Relaxed surfaces of PtNi3 (Pmmm)

Miller indices refer to the conventional cell with roughly a = 2.6 Å, b = 5.1 Å, c = 3.6 Å. A slab's termination, or an adsorbate's site, needn't be the most stable one. Unless it was free, the lattice is the bulk crystal's, which may come from another functional.

A (101) slab (15 Ni and 5 Pt atoms, net moment 14.7 μB), relaxed in r2SCAN:
20
Lattice="4.3983 0 0 0 5.146 0 0 0 22.6413" pbc="T T F"
Pt 1.544 0 7.068
Ni 3.696 1.353 7.155
Ni 1.497 2.573 7.189
Ni 3.696 3.793 7.155
Pt 4.385 0 9.213
Ni 2.177 1.36 9.208
Ni 4.372 2.573 9.237
Ni 2.177 3.786 9.208
Pt 2.835 0 11.321
Ni 0.636 1.361 11.321
Ni 2.835 2.573 11.321
Ni 0.636 3.785 11.321
Pt 1.284 0 13.428
Ni 3.493 1.36 13.433
Ni 1.298 2.573 13.404
Ni 3.493 3.786 13.433
Ni 1.973 1.353 15.486
Ni 4.172 2.573 15.452
Ni 1.973 3.793 15.486
Pt 4.125 0 15.573

A (021) slab (15 Ni and 5 Pt atoms, net moment 14.9 μB), relaxed in r2SCAN:
20
Lattice="2.6224 0 0 0 8.7381 0 0 0 22.6658" pbc="T T F"
Ni 0 1.554 7.224
Ni 1.311 3.644 7.212
Pt 0 5.872 7.158
Ni 1.311 8.109 7.156
Ni 1.311 2.246 9.18
Ni 0 4.368 9.227
Pt 0 0.011 9.273
Ni 1.311 6.514 9.292
Pt 0 2.854 11.333
Ni 1.311 5.083 11.253
Ni 0 7.223 11.333
Ni 1.311 0.624 11.413
Ni 0 1.34 13.439
Pt 0 5.697 13.393
Ni 1.311 7.932 13.374
Ni 1.311 3.462 13.485
Ni 0 4.154 15.442
Ni 1.311 2.064 15.453
Ni 1.311 6.337 15.51
Pt 0 8.574 15.508

A (011) slab (12 Ni and 4 Pt atoms, net moment 11.5 μB), relaxed in r2SCAN with the first 6 atoms held:
16
Lattice="2.6224 0 0 0 6.2409 0 0 0 25.0935" pbc="T T F"
Ni 1.311 6.114 10.794
Pt 0 1.998 11.477
Ni 1.311 4.123 12.16
Ni 0 6.117 12.933
Ni 1.311 1.871 13.706
Pt 0 3.996 14.389
Ni 0 2.211 7.303
Ni 1.311 4.099 7.919
Pt 0 6.192 8.503
Ni 1.311 2.077 9.28
Ni 0 4.118 10.049
Ni 1.311 6.113 15.064
Ni 0 1.898 15.824
Ni 1.311 3.943 16.64
Pt 0 6.04 17.304
Ni 1.311 1.9 17.842

A (031) slab (42 Ni and 14 Pt atoms, net moment 40.7 μB), relaxed in r2SCAN:
56
Lattice="2.6224 0 0 0 23.5538 0 0 0 25.0204" pbc="T T F"
Ni 0 1.108 7.3
Ni 1.311 10.566 7.553
Ni 1.311 22.576 7.566
Pt 0 8.419 7.824
Pt 0 20.396 7.912
Ni 1.311 6.299 8.334
Ni 1.311 18.23 8.326
Ni 0 4.29 8.73
Ni 0 16.192 8.669
Ni 1.311 14.045 8.92
Ni 1.311 2.264 9.003
Pt 0 11.885 9.266
Pt 0 0.081 9.542
Ni 1.311 9.595 9.756
Ni 1.311 21.41 9.912
Ni 0 7.421 10.159
Ni 0 19.277 10.2
Ni 1.311 5.308 10.529
Ni 1.311 17.17 10.494
Pt 0 14.973 10.922
Pt 0 3.126 11.078
Ni 1.311 12.782 11.321
Ni 1.311 0.967 11.568
Ni 0 10.638 11.593
Ni 0 22.407 11.809
Ni 1.311 8.528 11.961
Ni 1.311 20.314 12.084
Pt 0 6.352 12.51
Pt 0 18.129 12.51
Ni 1.311 15.944 12.937
Ni 1.311 4.177 13.06
Ni 0 13.851 13.212
Ni 0 2.067 13.427
Ni 1.311 11.737 13.452
Ni 1.311 23.477 13.699
Pt 0 9.578 13.942
Pt 0 21.285 14.099
Ni 1.311 7.397 14.491
Ni 1.311 19.088 14.527
Ni 0 16.982 14.82
Ni 0 5.283 14.861
Ni 1.311 14.848 15.109
Ni 1.311 3.109 15.265
Pt 0 12.624 15.479
Pt 0 0.82 15.754
Ni 1.311 10.44 16.018
Ni 1.311 22.213 16.1
Ni 0 8.414 16.291
Ni 0 20.066 16.351
Ni 1.311 6.406 16.687
Ni 1.311 18.028 16.694
Pt 0 15.862 17.108
Pt 0 4.285 17.196
Ni 1.311 2.138 17.467
Ni 1.311 13.682 17.454
Ni 0 11.597 17.72
